Relaxed structures: P42/mnm GeO2(100) on C2/c LuNbO4(010)

4 cells of GeO2(100) on 2 of LuNbO4(010), with [011] along [101]; the film is strained by +4.5% and −2.3% in the plane and −0.8% along its normal. The learned potential PET-MAD placed the film on the substrate, for up to three pairs of terminations. DFT then relaxed up to 6 Å on each side of the interface, with the rest of the substrate held and the rest of the film rigid, and the same atoms of each slab alone.

The interface (32 Ge, 16 Lu, 16 Nb and 128 O atoms), relaxed in r2SCAN+rVV10:
192
Lattice="0.3461 5.1506 0 -10.0378 0 0 0 0 53.76" pbc="T T F"
O -7.309 1.109 6.818
O -2.29 1.109 6.818
O -4.888 4.057 6.821
O 0.131 4.057 6.821
Nb -6.276 0.005 7.849
Nb -1.257 0.005 7.849
Lu -8.614 2.579 7.817
Lu -3.595 2.579 7.817
O -5.05 1.246 8.693
O -0.031 1.246 8.693
O -7.148 3.906 8.687
O -2.129 3.906 8.687
O -7.613 1.306 9.49
O -2.594 1.306 9.49
O -9.604 3.845 9.494
O -4.585 3.845 9.494
Nb -8.783 0.002 10.269
Nb -3.764 0.002 10.269
Lu -6.1 2.576 10.505
Lu -1.081 2.576 10.505
O -4.973 0.864 11.383
O 0.046 0.864 11.383
O -7.228 4.286 11.382
O -2.209 4.286 11.382
O -7.399 1.707 12.226
O -2.38 1.707 12.226
O -4.803 3.443 12.226
O 0.216 3.443 12.226
Lu -6.274 0 13.136
Lu -1.255 0 13.136
Nb -8.61 2.575 13.333
Nb -3.591 2.575 13.333
O -9.757 1.284 14.17
O -4.738 1.284 14.17
O -7.463 3.867 14.17
O -2.444 3.867 14.17
O -7.248 1.284 14.851
O -2.229 1.284 14.851
O -4.954 3.867 14.851
O 0.065 3.867 14.851
Nb -6.101 2.575 15.688
Nb -1.082 2.575 15.688
Lu -8.783 0 15.885
Lu -3.764 0 15.885
O -9.908 1.707 16.795
O -4.889 1.707 16.795
O -7.312 3.443 16.795
O -2.293 3.443 16.795
O -7.485 0.868 17.581
O -2.466 0.868 17.581
O -9.735 4.283 17.581
O -4.716 4.283 17.581
Lu -8.61 2.575 18.491
Lu -3.591 2.575 18.491
Nb -6.274 0 18.688
Nb -1.255 0 18.688
O -5.127 1.291 19.525
O -0.108 1.291 19.525
O -7.074 3.86 19.525
O -2.056 3.86 19.525
O -7.636 1.291 20.206
O -2.617 1.291 20.206
O -9.584 3.86 20.206
O -4.565 3.86 20.206
Nb -8.783 0 21.043
Nb -3.764 0 21.043
Lu -6.101 2.575 21.24
Lu -1.082 2.575 21.24
O -4.976 0.868 22.15
O 0.043 0.868 22.15
O -7.226 4.283 22.15
O -2.207 4.283 22.15
O -7.386 1.698 22.93
O 0.213 3.46 22.92
O -2.377 1.708 22.98
O -4.813 3.441 22.993
Lu -0.919 5.141 23.85
Lu -6.26 0.016 23.854
Nb -8.601 2.591 24.013
Nb -3.596 2.565 24.091
O -9.78 1.294 24.792
O -7.428 3.886 24.811
O -4.736 1.248 24.889
O -2.436 3.873 24.876
O -7.306 1.322 25.585
O 0.129 3.869 25.565
O -2.287 1.283 25.683
O -4.876 3.828 25.709
Lu -8.781 0.015 26.42
Nb -1.048 2.579 26.431
Nb -6.129 2.576 26.489
Lu -3.409 5.138 26.593
O 0.086 1.546 27.406
O -7.237 3.671 27.443
O -5.139 1.45 27.533
O -2.059 3.642 27.509
O -8.453 2.42 29.75
O -3.297 5.077 29.697
O -1.05 1.143 29.775
O -5.81 3.701 29.754
Ge -2.596 0.978 30.716
Ge 0.024 2.243 30.684
Ge -7.377 3.508 30.66
Ge -4.819 4.837 30.697
O -9.426 3.81 31.439
O -6.803 5.095 31.43
O -4.545 1.238 31.477
O -1.982 2.541 31.464
O -9.488 1.159 32.058
O -6.885 2.439 32.058
O -4.297 3.744 32.065
O -1.72 5.024 32.066
Ge -7.763 0.98 32.864
Ge -5.163 2.283 32.882
Ge -2.574 3.567 32.88
Ge 0.023 4.847 32.857
O -6.049 0.877 33.713
O -3.457 2.175 33.733
O -0.858 3.461 33.721
O -8.296 4.728 33.704
O -1.019 0.88 34.199
O -8.461 2.172 34.192
O -5.867 3.457 34.201
O -3.272 4.745 34.207
Ge -2.747 0.986 35.05
Ge -0.151 2.273 35.05
Ge -7.593 3.561 35.05
Ge -4.997 4.848 35.05
O -4.468 1.088 35.908
O -1.872 2.376 35.908
O -9.313 3.663 35.908
O -6.717 4.951 35.908
O -9.486 1.089 36.374
O -6.89 2.377 36.374
O -4.294 3.665 36.374
O -1.698 4.952 36.374
Ge -7.766 0.985 37.231
Ge -5.169 2.273 37.231
Ge -2.574 3.561 37.231
Ge 0.022 4.848 37.231
O -6.045 0.883 38.089
O -3.449 2.17 38.089
O -0.853 3.458 38.089
O -8.294 4.745 38.089
O -1.025 0.883 38.556
O -8.466 2.171 38.556
O -5.871 3.458 38.556
O -3.275 4.746 38.556
Ge -2.747 0.986 39.413
Ge -0.151 2.273 39.413
Ge -7.593 3.561 39.413
Ge -4.997 4.848 39.413
O -4.468 1.088 40.272
O -1.872 2.376 40.272
O -9.313 3.663 40.272
O -6.717 4.951 40.272
O -9.486 1.089 40.738
O -6.89 2.377 40.738
O -4.294 3.665 40.738
O -1.698 4.952 40.738
Ge -7.766 0.985 41.595
Ge -5.169 2.273 41.595
Ge -2.574 3.561 41.595
Ge 0.022 4.848 41.595
O -6.04 0.885 42.448
O -3.445 2.172 42.448
O -0.849 3.46 42.448
O -8.29 4.747 42.448
O -1.029 0.883 42.929
O -8.471 2.171 42.929
O -5.875 3.459 42.929
O -3.279 4.746 42.929
Ge -2.742 0.986 43.778
Ge -0.146 2.274 43.778
Ge -7.588 3.562 43.778
Ge -4.992 4.849 43.778
O -4.475 1.157 44.595
O -1.879 2.444 44.595
O -9.321 3.732 44.595
O -6.725 5.019 44.595
O -9.575 1.233 45.191
O -6.979 2.521 45.191
O -4.383 3.808 45.191
O -1.787 5.096 45.191
Ge -7.609 0.957 45.962
Ge -5.013 2.245 45.962
Ge -2.417 3.532 45.962
Ge 0.179 4.82 45.962
O -6.067 1.164 46.926
O -3.471 2.451 46.926
O -0.875 3.739 46.926
O -8.317 5.027 46.926

The strained slab of P42/mnm GeO2(100) alone (32 Ge and 64 O atoms), relaxed in r2SCAN+rVV10:
96
Lattice="0.3461 5.1506 0 -10.0378 0 0 0 0 30.24" pbc="T T F"
O -1.033 1.171 6.517
O -8.474 2.458 6.518
O -5.879 3.745 6.517
O -3.283 5.033 6.517
Ge -2.574 0.963 7.48
Ge 0.022 2.251 7.481
Ge -7.419 3.538 7.481
Ge -4.823 4.826 7.48
O -4.542 1.239 8.253
O -1.947 2.527 8.252
O -9.388 3.814 8.253
O -6.792 5.101 8.254
O -9.479 1.163 8.849
O -6.883 2.451 8.849
O -4.289 3.739 8.85
O -1.691 5.026 8.848
Ge -7.747 0.992 9.665
Ge -5.151 2.279 9.665
Ge -2.555 3.568 9.664
Ge 0.041 4.855 9.664
O -6.034 0.889 10.515
O -3.437 2.177 10.514
O -0.842 3.465 10.515
O -8.284 4.752 10.515
O -1.006 0.891 10.994
O -8.448 2.178 10.995
O -5.852 3.465 10.995
O -3.257 4.754 10.994
Ge -2.732 0.991 11.847
Ge -0.136 2.279 11.847
Ge -7.577 3.567 11.847
Ge -4.981 4.854 11.847
O -4.452 1.094 12.706
O -1.856 2.382 12.706
O -9.298 3.669 12.706
O -6.702 4.957 12.706
O -9.471 1.095 13.172
O -6.875 2.383 13.172
O -4.279 3.671 13.172
O -1.683 4.958 13.172
Ge -7.75 0.991 14.029
Ge -5.154 2.279 14.029
Ge -2.558 3.567 14.029
Ge 0.037 4.854 14.029
O -6.029 0.888 14.887
O -3.433 2.176 14.887
O -0.837 3.464 14.887
O -8.279 4.751 14.887
O -1.01 0.889 15.354
O -8.451 2.177 15.354
O -5.856 3.464 15.354
O -3.259 4.752 15.354
Ge -2.732 0.991 16.211
Ge -0.136 2.279 16.211
Ge -7.577 3.567 16.211
Ge -4.981 4.854 16.211
O -4.452 1.094 17.069
O -1.856 2.382 17.069
O -9.298 3.669 17.069
O -6.702 4.957 17.069
O -9.471 1.095 17.535
O -6.875 2.383 17.535
O -4.279 3.671 17.535
O -1.683 4.958 17.535
Ge -7.75 0.991 18.392
Ge -5.154 2.279 18.392
Ge -2.558 3.567 18.392
Ge 0.037 4.854 18.392
O -6.025 0.89 19.246
O -3.429 2.178 19.246
O -0.834 3.466 19.246
O -8.275 4.753 19.246
O -1.014 0.889 19.726
O -8.456 2.177 19.726
O -5.86 3.465 19.726
O -3.264 4.752 19.726
Ge -2.727 0.992 20.576
Ge -0.131 2.28 20.576
Ge -7.573 3.568 20.576
Ge -4.977 4.855 20.576
O -4.46 1.162 21.393
O -1.864 2.45 21.393
O -9.306 3.738 21.393
O -6.71 5.025 21.393
O -9.56 1.239 21.988
O -6.964 2.527 21.988
O -4.368 3.814 21.988
O -1.772 5.102 21.988
Ge -7.594 0.963 22.76
Ge -4.998 2.251 22.76
Ge -2.402 3.538 22.76
Ge 0.194 4.826 22.76
O -6.052 1.17 23.723
O -3.456 2.457 23.723
O -0.86 3.745 23.723
O -8.302 5.033 23.723
